Relaxed surfaces of CsAl5Sc9Ir8Pt4Te2 (Pmmm)

Miller indices refer to the conventional cell with roughly a = 4.4 Å, b = 4.4 Å, c = 28.2 Å. A slab's termination, or an adsorbate's site, needn't be the most stable one. Unless it was free, the lattice is the bulk crystal's, which may come from another functional.

A (001) slab with Cs2Te4 beyond the crystal's formula (Al10Cs4Ir16Pt8Sc18Te8), relaxed in r2SCAN:
64
Lattice="4.427 0 0 0 8.8085 0 0 0 49.2443" pbc="T T F"
Cs 2.213 2.258 7.156
Te 0 5.317 7.564
Te 0 8.02 7.646
Cs 2.213 6.61 10.481
Te 0 0.003 13.011
Te 0 4.401 13.01
Sc 2.213 4.406 15.018
Sc 2.213 8.807 15.018
Sc 0 2.202 15.093
Sc 0 6.607 15.096
Pt 2.213 2.202 16.58
Pt 2.213 6.606 16.587
Pt 0 0.001 16.886
Pt 0 4.403 16.885
Sc 2.213 0.001 18.398
Al 0 2.202 18.436
Sc 2.213 4.404 18.398
Al 0 6.606 18.436
Ir 0 0 19.973
Ir 2.213 2.202 19.956
Ir 0 4.404 19.973
Ir 2.213 6.606 19.955
Al 2.213 0 21.528
Sc 0 2.202 21.526
Al 2.213 4.404 21.528
Sc 0 6.606 21.525
Ir 0 0 23.078
Ir 2.213 2.202 23.072
Ir 0 4.404 23.078
Ir 2.213 6.606 23.072
Sc 2.213 0 24.622
Al 0 2.202 24.622
Sc 2.213 4.404 24.622
Al 0 6.606 24.622
Ir 0 0 26.166
Ir 2.213 2.202 26.172
Ir 0 4.404 26.166
Ir 2.213 6.606 26.172
Al 2.213 0 27.717
Sc 0 2.202 27.719
Al 2.213 4.404 27.717
Sc 0 6.606 27.719
Ir 0 0 29.271
Ir 2.213 2.202 29.289
Ir 0 4.404 29.271
Ir 2.213 6.606 29.289
Sc 2.213 -0.001 30.846
Al 0 2.202 30.808
Sc 2.213 4.405 30.846
Al 0 6.606 30.808
Pt 0 4.405 32.359
Pt 0 8.807 32.358
Pt 2.213 2.202 32.657
Pt 2.213 6.606 32.664
Sc 0 2.202 34.148
Sc 2.213 0.002 34.226
Sc 2.213 4.402 34.226
Sc 0 6.607 34.151
Te 0 4.407 36.234
Te 0 8.805 36.234
Cs 2.213 2.199 38.763
Te 0 0.789 41.598
Te 0 3.492 41.681
Cs 2.213 6.551 42.088
